Relaxed surfaces of InS (I4/mmm)

Miller indices refer to the conventional cell with roughly a = 4.0 Å, c = 11.1 Å. A slab's termination, or an adsorbate's site, needn't be the most stable one. Unless it was free, the lattice is the bulk crystal's, which may come from another functional.

A (110) slab (12 In and 12 S atoms), relaxed in r2SCAN with the first 8 atoms held:
24
Lattice="5.6304 0 0 -2.8152 5.6353 0 0 0 28.416" pbc="T T F"
In 0 1.397 12.8
S 2.815 1.712 12.8
S 0 3.923 12.8
In 2.815 4.238 12.8
In 2.815 1.397 15.616
S 0 1.712 15.616
S 2.815 3.923 15.616
In 0 4.238 15.616
S 2.815 1.731 7.152
S 0 3.904 7.152
In 0 1.416 7.33
In 2.815 4.219 7.33
In 2.815 1.398 9.89
In 0 4.237 9.89
S 0 1.698 9.991
S 2.815 3.938 9.991
S 2.815 1.698 18.425
S 0 3.938 18.425
In 0 1.398 18.526
In 2.815 4.237 18.526
In 2.815 1.416 21.086
In 0 4.219 21.086
S 0 1.731 21.264
S 2.815 3.904 21.264

A (211) slab (14 In and 14 S atoms), relaxed in r2SCAN with the first 10 atoms held:
28
Lattice="6.2994 0 0 2.525 8.0628 0 0 0 26.1164" pbc="T T F"
In 7.574 5.512 11.081
In 3.775 6.682 11.518
S 6.035 7.74 11.912
S 6.573 1.111 12.446
In 2.533 2.169 12.84
In 5.033 3.339 13.276
S 7.293 4.397 13.67
S 4.057 5.831 14.205
In 6.316 6.889 14.599
In 8.816 8.059 15.035
S 6.722 3.065 7.046
In 2.45 4.333 7.859
In 5.203 4.901 8.117
S 7.26 6.332 8.35
S 4.165 7.727 8.9
In 6.462 1.695 9.231
In 3.816 0.75 9.537
S 2.216 2.977 10.138
S 5.285 4.47 10.701
S 2.281 1.038 15.415
S 5.35 2.531 15.978
In 3.751 4.758 16.579
In 7.404 3.813 16.886
S 5.926 5.843 17.217
S 2.831 7.239 17.766
In 2.363 0.607 18
In 5.116 1.175 18.257
S 0.844 2.443 19.07

A (101) slab (8 In and 8 S atoms), relaxed in r2SCAN with the first 6 atoms held:
16
Lattice="3.9813 0 0 -1.9906 5.9766 0 0 0 28.2153" pbc="T T F"
In 1.991 2.007 11.765
In 1.991 4.642 12.696
S 0 1.047 13.537
S 0 4.276 14.678
In 1.991 0.681 15.519
In 1.991 3.316 16.45
S 1.991 1.185 7.03
In 1.991 3.373 8.295
In 0 0.223 8.401
S 0 2.445 9.729
S 0 5.643 10.886
S 1.991 5.656 17.329
S 0 2.878 18.486
In 0 5.1 19.814
In 1.991 1.95 19.92
S 1.991 4.138 21.185

A (310) slab (18 In and 18 S atoms), relaxed in r2SCAN with the first 12 atoms held:
36
Lattice="8.4489 0 0 -0.9315 8.3974 0 0 0 24.412" pbc="T T F"
In -0.006 1.881 10.947
S 1.679 3.763 10.947
S 3.963 6.314 10.947
In 5.647 8.196 10.947
S 4.493 1.243 12.206
S 6.777 3.795 12.206
In 0.013 5.677 12.206
In 1.877 7.759 12.206
S 1.142 1.276 13.465
In 2.827 3.158 13.465
In 4.691 5.24 13.465
S 6.375 7.122 13.465
S 2.609 2.789 7.1
S 5.033 5.496 7.1
In 0.862 1.111 7.509
In 6.509 7.418 7.509
S 5.402 0.37 8.394
S 7.745 2.987 8.394
In 1.243 4.562 8.464
In 3.12 6.659 8.464
In 3.819 2.258 9.497
In 5.694 4.353 9.497
S 2.076 0.412 9.717
S 7.337 6.289 9.717
S 0.745 4.626 14.695
S 3.001 7.147 14.695
In 5.575 0.686 14.915
In 7.45 2.781 14.915
In 1.577 0.476 15.948
In 7.218 6.777 15.948
S 3.524 2.051 16.018
S 5.867 4.668 16.018
In 1.959 3.928 16.903
In 3.829 6.017 16.903
S 0.211 2.25 17.311
S 5.305 7.939 17.311
